Relaxed crystal structures

SrMnO2I (Cmcm), relaxed in r2SCAN+U:
{"group": "Cmcm", "cell": {"a": 5.884, "b": 13.241, "c": 5.535}, "sites": [["Sr", "4c", 0, 0.1024, 0.25], ["Mn", "4c", 0, 0.4927, 0.25], ["O", "8e", 0.28, 0, 0], ["I", "4c", 0, 0.7433, 0.25]]}

MnTaO4 (P-1), relaxed in r2SCAN+U:
{"group": "P-1", "cell": {"a": 4.668, "b": 5.002, "c": 5.707, "alpha": 87.1, "beta": 85.89, "gamma": 88.27}, "sites": [["Mn", "2i", 0.0005, 0.2466, 0.3441], ["Ta", "2i", 0.4879, 0.2529, 0.8309], ["O", "2i", 0.2267, 0.9168, 0.388], ["O", "2i", 0.2323, 0.4354, 0.6327], ["O", "2i", 0.2748, 0.4205, 0.1206], ["O", "2i", 0.2801, 0.933, 0.8966]]}

MnTaO4 (P2/c), relaxed in r2SCAN+U:
{"group": "P2/c", "cell": {"a": 4.627, "b": 5.503, "c": 5.16, "beta": 93.67}, "sites": [["Mn", "2e", 0, 0.3426, 0.25], ["Ta", "2f", 0.5, 0.8189, 0.25], ["O", "4g", 0.237, 0.3966, 0.893], ["O", "4g", 0.2726, 0.1118, 0.4167]]}

MnTaO4 (P2/c), relaxed in HSE06:
{"group": "P2/c", "cell": {"a": 4.624, "b": 5.475, "c": 5.162, "beta": 94.07}, "sites": [["Mn", "2e", 0, 0.3441, 0.25], ["Ta", "2f", 0.5, 0.8195, 0.25], ["O", "4g", 0.237, 0.3968, 0.8899], ["O", "4g", 0.2728, 0.1129, 0.4151]]}
